Relaxed structures from a DFT study of these cases:
- HfCl4 adsorbed on a full inhibitor layer of ethanol (bound by EtOH → C2H5O* + ½ H2; 6.7 per nm²) on bare TiN(100)
- the reaction HfCl4 → HfCl3* + Cl* at a full inhibitor layer of ethanol (bound by EtOH → C2H5O* + ½ H2; 6.7 per nm²) on bare TiN(100)
- the reaction [C2H5O]* + HfCl4 → Cl* + [C2H5O]HfCl3 at a full inhibitor layer of ethanol (bound by EtOH → C2H5O* + ½ H2; 6.7 per nm²) on bare TiN(100)
- HfCl4 adsorbed on a full inhibitor layer of ethanol (bound by EtOH → C2H5O* + ½ H2; 6.7 per nm²), less one molecule per cell, on bare TiN(100)
- the reaction HfCl4 → HfCl3* + Cl* at a full inhibitor layer of ethanol (bound by EtOH → C2H5O* + ½ H2; 6.7 per nm²), less one molecule per cell, on bare TiN(100)
- the reaction HfCl4 → HfCl4* (between the inhibitors) at a full inhibitor layer of ethanol (bound by EtOH → C2H5O* + ½ H2; 6.7 per nm²), less one molecule per cell, on bare TiN(100)
- the reaction [C2H5O]* + HfCl4 → Cl* + [C2H5O]HfCl3 at a full inhibitor layer of ethanol (bound by EtOH → C2H5O* + ½ H2; 6.7 per nm²), less one molecule per cell, on bare TiN(100)

They can include metastable forms and reference structures, such as a clean host or a free molecule. Learned potentials proposed many of the starting structures, and made any amorphous part.

A slab (C20ClH50N80O10Ti80), relaxed in r2SCAN+rVV10 with the first 80 atoms held:
241
Lattice="13.3585 0 0 0 13.3585 0 0 0 30" pbc="T T F"
N 0 0 6
N 6.679 0 6
Ti 4.676 0.668 6
Ti 11.355 0.668 6
N 2.672 1.336 6
N 9.351 1.336 6
Ti 0.668 2.004 6
Ti 7.347 2.004 6
N 5.343 2.672 6
N 12.023 2.672 6
Ti 3.34 3.34 6
Ti 10.019 3.34 6
N 1.336 4.008 6
N 8.015 4.008 6
Ti 6.011 4.676 6
Ti 12.691 4.676 6
N 4.008 5.343 6
N 10.687 5.343 6
Ti 2.004 6.011 6
Ti 8.683 6.011 6
N 0 6.679 6
N 6.679 6.679 6
Ti 4.676 7.347 6
Ti 11.355 7.347 6
N 2.672 8.015 6
N 9.351 8.015 6
Ti 0.668 8.683 6
Ti 7.347 8.683 6
N 5.343 9.351 6
N 12.023 9.351 6
Ti 3.34 10.019 6
Ti 10.019 10.019 6
N 1.336 10.687 6
N 8.015 10.687 6
Ti 6.011 11.355 6
Ti 12.691 11.355 6
N 4.008 12.023 6
N 10.687 12.023 6
Ti 2.004 12.691 6
Ti 8.683 12.691 6
Ti 0 0 8.112
Ti 6.679 0 8.112
N 4.676 0.668 8.112
N 11.355 0.668 8.112
Ti 2.672 1.336 8.112
Ti 9.351 1.336 8.112
N 0.668 2.004 8.112
N 7.347 2.004 8.112
Ti 5.343 2.672 8.112
Ti 12.023 2.672 8.112
N 3.34 3.34 8.112
N 10.019 3.34 8.112
Ti 1.336 4.008 8.112
Ti 8.015 4.008 8.112
N 6.011 4.676 8.112
N 12.691 4.676 8.112
Ti 4.008 5.343 8.112
Ti 10.687 5.343 8.112
N 2.004 6.011 8.112
N 8.683 6.011 8.112
Ti 0 6.679 8.112
Ti 6.679 6.679 8.112
N 4.676 7.347 8.112
N 11.355 7.347 8.112
Ti 2.672 8.015 8.112
Ti 9.351 8.015 8.112
N 0.668 8.683 8.112
N 7.347 8.683 8.112
Ti 5.343 9.351 8.112
Ti 12.023 9.351 8.112
N 3.34 10.019 8.112
N 10.019 10.019 8.112
Ti 1.336 10.687 8.112
Ti 8.015 10.687 8.112
N 6.011 11.355 8.112
N 12.691 11.355 8.112
Ti 4.008 12.023 8.112
Ti 10.687 12.023 8.112
N 2.004 12.691 8.112
N 8.683 12.691 8.112
Ti 4.668 0.641 10.223
Ti 11.316 0.685 10.218
Ti 0.701 1.992 10.206
Ti 7.378 1.992 10.246
N 12.019 2.673 10.243
Ti 3.343 3.338 10.219
Ti 9.987 3.364 10.228
N 1.33 4.02 10.235
Ti 6.028 4.707 10.229
Ti 12.653 4.682 10.215
Ti 2.043 6.037 10.21
Ti 8.682 5.974 10.235
N 0.004 6.675 10.23
Ti 4.67 7.316 10.22
Ti 11.35 7.363 10.224
N 9.346 8.008 10.24
Ti 0.666 8.679 10.217
Ti 7.347 8.676 10.227
N 5.345 9.35 10.244
Ti 3.338 10.01 10.222
Ti 10.014 10.03 10.224
N 1.34 10.695 10.228
Ti 12.685 11.321 10.214
Ti 6.023 11.383 10.223
N 10.681 12.028 10.236
Ti 2.045 12.714 10.205
Ti 8.65 12.677 10.225
N 13.356 13.352 10.233
N 6.675 0.007 10.268
N 2.681 1.342 10.256
N 9.349 1.334 10.277
N 5.354 2.669 10.252
N 8.007 4 10.27
N 4.015 5.335 10.265
N 10.683 5.349 10.269
N 6.683 6.682 10.267
N 2.675 8.021 10.258
N 12.02 9.35 10.258
N 8.012 10.681 10.259
N 4.014 12.014 10.265
Ti 13.356 0.016 12.204
Ti 5.334 2.67 12.219
Ti 12.02 2.674 12.223
Ti 1.336 3.993 12.205
Ti 13.352 6.687 12.206
Ti 9.36 8.032 12.214
Ti 5.342 9.347 12.211
Ti 1.331 10.679 12.205
Ti 10.694 12.022 12.219
N 4.662 0.682 12.311
N 11.386 0.659 12.303
N 0.647 2.011 12.322
N 7.341 1.999 12.326
N 3.33 3.329 12.302
N 10.035 3.345 12.321
N 6.011 4.663 12.303
N 12.708 4.671 12.332
N 1.987 6.011 12.31
N 8.69 6.019 12.32
N 4.673 7.359 12.314
N 11.364 7.37 12.314
N 0.662 8.688 12.297
N 7.349 8.684 12.305
N 3.334 10.006 12.306
N 10.028 10.016 12.32
N 6.01 11.33 12.298
N 12.698 11.374 12.325
N 1.987 12.689 12.304
N 8.689 12.676 12.301
Ti 9.375 1.324 12.444
Ti 3.988 5.357 12.532
Ti 3.986 12.027 12.54
Ti 2.662 1.346 12.558
Ti 8.005 3.984 12.643
Ti 10.706 5.348 12.579
Ti 6.697 6.673 12.581
Ti 2.665 8.024 12.564
Ti 12.033 9.372 12.565
Ti 8.013 10.673 12.612
Ti 6.686 13.343 12.58
O 3.982 5.17 14.349
O 3.963 11.855 14.35
O 6.57 0.043 14.366
O 2.476 1.286 14.379
O 7.975 3.977 14.419
O 10.807 5.582 14.374
O 6.661 6.801 14.386
O 2.517 7.958 14.38
O 12.211 9.524 14.394
O 8.047 10.67 14.386
H 4.427 3.184 14.623
H 0.555 0.703 14.824
Cl 9.686 1.183 14.785
H 4.284 9.885 14.811
H 11.175 7.534 14.866
H 0.808 9.931 14.881
H 1.794 6.157 15.021
H 13.044 11.31 14.96
C 4.546 4.157 15.136
H 0.662 7.532 15.141
H 4.948 7.639 15.117
H 1.832 12.838 15.069
C 1.596 0.546 15.179
H 4.913 0.897 15.192
H 6.398 1.892 15.195
H 5.62 4.352 15.239
H 6.407 8.665 15.181
C 13.14 10.233 15.171
C 4.447 10.889 15.239
C 6.002 0.877 15.343
C 10.634 6.665 15.255
H 9.565 6.928 15.286
C 1.716 7.224 15.27
C 6.027 7.64 15.319
H 5.529 11.036 15.362
H 9.557 4.107 15.672
C 8.483 4.299 15.69
H 10.111 9.612 15.704
C 8.45 10.984 15.69
H 9.05 11.902 15.661
H 8.322 5.372 15.837
H 2.788 3.882 16.339
H 8.594 8.932 16.321
C 9.218 9.827 16.294
H 7.553 11.203 16.282
H 2.658 10.78 16.426
C 3.857 4.053 16.481
C 1.687 0.957 16.634
H 12.201 6.089 16.614
C 11.139 6.345 16.648
C 3.724 10.971 16.568
C 6.337 0.392 16.738
H 8.055 2.453 16.705
C 6.291 7.177 16.738
C 2.16 7.451 16.7
C 12.937 9.983 16.653
H 1.381 1.994 16.769
C 7.847 3.515 16.817
H 3.202 7.147 16.812
H 7.419 0.341 16.873
H 6.769 3.668 16.874
H 5.926 6.159 16.882
H 12.998 8.917 16.876
H 5.917 12.761 16.915
H 2.715 0.85 16.986
H 7.359 7.19 16.968
H 2.076 8.503 16.973
H 11.962 10.349 16.971
H 3.839 11.961 17.012
H 4.262 3.215 17.052
H 3.987 4.967 17.062
H 10.6 5.507 17.092
H 1.041 0.323 17.246
H 0.346 10.503 17.232
H 11.016 7.219 17.292
H 9.52 10.065 17.317
H 4.115 10.226 17.266
H 1.551 6.861 17.389
H 5.781 7.833 17.449
H 5.926 1.078 17.483
H 8.283 3.853 17.762

A molecule (C2Cl3H5HfO), relaxed in r2SCAN+rVV10:
12
C2Cl3H5HfO
C 1.127 1.033 -1.071
C 0.076 1.246 -0.006
O -0.445 0.007 0.435
H 0.706 0.507 -1.928
H 1.96 0.448 -0.679
H 1.513 1.995 -1.411
H 0.492 1.762 0.863
H -0.758 1.841 -0.388
Hf -1.005 -1.703 0.909
Cl -0.545 -3.135 -0.862
Cl 0.169 -2.358 2.805
Cl -3.29 -1.644 1.333
